Relaxed structures: Pm-3m TmMg(100) on Fm-3m Cu(100)

4 cells of TmMg(100) on 9 of Cu(100), with [001] along [011]; the film is strained by +1.3% and +1.3% in the plane and −1.5% along its normal. The learned potential PET-MAD placed the film on the substrate, for up to three pairs of terminations. DFT then relaxed up to 6 Å on each side of the interface, with the rest of the substrate held and the rest of the film rigid, and the same atoms of each slab alone.

The strained slab of Pm-3m TmMg(100) alone (16 Mg and 16 Tm atoms), relaxed in r2SCAN+rVV10:
32
Lattice="7.5718 0 0 0 7.5718 0 0 0 26.88" pbc="T T F"
Tm 2.38 3.688 7.006
Tm 6.165 3.688 7.006
Tm 2.38 7.474 7.006
Tm 6.165 7.474 7.006
Mg 0.487 1.795 8.765
Mg 4.273 1.795 8.765
Mg 0.487 5.581 8.765
Mg 4.273 5.581 8.765
Tm 2.38 3.688 10.616
Tm 6.166 3.688 10.616
Tm 2.38 7.473 10.616
Tm 6.166 7.473 10.616
Mg 0.487 1.794 12.473
Mg 4.273 1.794 12.473
Mg 0.487 5.58 12.473
Mg 4.273 5.58 12.473
Tm 2.38 3.687 14.312
Tm 6.166 3.687 14.312
Tm 2.38 7.473 14.312
Tm 6.166 7.473 14.312
Mg 0.488 1.794 16.189
Mg 4.274 1.794 16.189
Mg 0.488 5.58 16.189
Mg 4.274 5.58 16.189
Tm 2.378 3.688 18.108
Tm 6.164 3.688 18.108
Tm 2.378 7.473 18.108
Tm 6.164 7.473 18.108
Mg 0.487 1.794 20.067
Mg 4.272 1.794 20.067
Mg 0.487 5.58 20.067
Mg 4.272 5.58 20.067

The interface (63 Cu, 16 Mg and 16 Tm atoms), relaxed in r2SCAN+rVV10:
95
Lattice="7.5718 0 0 0 7.5718 0 0 0 38.4" pbc="T T F"
Cu 0 2.523 6.531
Cu 2.524 2.523 6.531
Cu 5.048 2.523 6.531
Cu 0 5.047 6.531
Cu 2.524 5.047 6.531
Cu 5.048 5.047 6.531
Cu 0 7.57 6.531
Cu 2.524 7.57 6.531
Cu 5.048 7.57 6.531
Cu 1.261 1.261 8.249
Cu 3.785 1.261 8.249
Cu 6.309 1.261 8.249
Cu 1.261 3.784 8.249
Cu 3.785 3.784 8.249
Cu 6.309 3.784 8.249
Cu 1.261 6.308 8.249
Cu 3.785 6.308 8.249
Cu 6.309 6.308 8.249
Cu 0.001 0.001 10.027
Cu 2.525 0.001 10.027
Cu 5.048 0.001 10.027
Cu 0.001 2.525 10.027
Cu 2.525 2.525 10.027
Cu 5.048 2.525 10.027
Cu 0.001 5.049 10.027
Cu 2.525 5.049 10.027
Cu 5.048 5.049 10.027
Cu 1.262 1.262 11.781
Cu 3.786 1.262 11.781
Cu 6.31 1.262 11.781
Cu 1.262 3.786 11.781
Cu 3.786 3.786 11.781
Cu 6.31 3.786 11.781
Cu 1.262 6.31 11.781
Cu 3.786 6.31 11.781
Cu 6.31 6.31 11.781
Cu 2.532 0 13.571
Cu 5.048 0 13.571
Cu 7.563 0 13.571
Cu 2.54 2.508 13.552
Cu 5.048 2.515 13.571
Cu 7.555 2.508 13.552
Cu 2.54 5.065 13.552
Cu 5.048 5.057 13.571
Cu 7.555 5.065 13.552
Cu 1.261 3.786 15.236
Cu 1.261 1.262 15.321
Cu 3.786 3.786 15.32
Cu 6.31 3.787 15.322
Cu 1.261 6.31 15.322
Cu 3.797 1.25 15.385
Cu 6.298 1.25 15.387
Cu 3.797 6.321 15.386
Cu 6.298 6.322 15.388
Cu 0.054 0.001 17.134
Cu 2.469 0 17.131
Cu 0.059 2.584 17.067
Cu 2.464 2.583 17.064
Cu 5.046 2.578 17.131
Cu 0.059 4.99 17.067
Cu 2.465 4.988 17.066
Cu 5.046 4.993 17.133
Cu 5.046 0 17.26
Mg 3.545 1.501 19.009
Mg 6.543 1.501 19.009
Mg 3.545 6.074 19.01
Mg 6.543 6.074 19.009
Tm 1.258 3.788 19.772
Tm 1.258 0.002 20.582
Tm 5.044 3.788 20.584
Tm 5.045 0.003 21.16
Mg 2.972 2.073 22.368
Mg 7.116 2.074 22.368
Mg 2.972 5.503 22.368
Mg 7.116 5.503 22.368
Tm 1.258 0.002 24.3
Tm 5.044 0.002 24.3
Tm 1.258 3.788 24.3
Tm 5.044 3.788 24.3
Mg 3.151 1.895 26.14
Mg 6.937 1.895 26.14
Mg 3.151 5.681 26.14
Mg 6.937 5.681 26.14
Tm 1.252 0.004 28.055
Tm 5.038 0.004 28.055
Tm 1.252 3.79 28.055
Tm 5.038 3.79 28.055
Mg 3.15 1.899 29.956
Mg 6.936 1.899 29.956
Mg 3.15 5.685 29.956
Mg 6.936 5.685 29.956
Tm 1.255 0.005 31.797
Tm 5.041 0.005 31.797
Tm 1.255 3.791 31.797
Tm 5.041 3.791 31.797

The strained slab of Pm-3m TmMg(100) alone (16 Mg and 16 Tm atoms), relaxed in r2SCAN+rVV10:
32
Lattice="7.5718 0 0 0 7.5718 0 0 0 26.88" pbc="T T F"
Mg 3.156 1.903 6.935
Mg 6.926 1.905 6.936
Mg 3.154 5.675 6.935
Mg 6.928 5.673 6.935
Tm 1.255 0.004 8.877
Tm 5.042 0.002 8.881
Tm 1.256 3.788 8.882
Tm 5.04 3.79 8.886
Mg 3.147 1.894 10.755
Mg 6.935 1.894 10.755
Mg 3.146 5.684 10.755
Mg 6.936 5.683 10.755
Tm 1.255 0.003 12.573
Tm 5.041 0.003 12.573
Tm 1.255 3.789 12.573
Tm 5.041 3.789 12.573
Mg 3.148 1.896 14.413
Mg 6.934 1.896 14.413
Mg 3.148 5.682 14.413
Mg 6.934 5.682 14.413
Tm 1.249 0.005 16.328
Tm 5.035 0.005 16.328
Tm 1.249 3.791 16.328
Tm 5.035 3.791 16.328
Mg 3.147 1.9 18.229
Mg 6.933 1.9 18.229
Mg 3.147 5.686 18.229
Mg 6.933 5.686 18.229
Tm 1.252 0.005 20.071
Tm 5.038 0.005 20.071
Tm 1.252 3.791 20.071
Tm 5.038 3.791 20.071
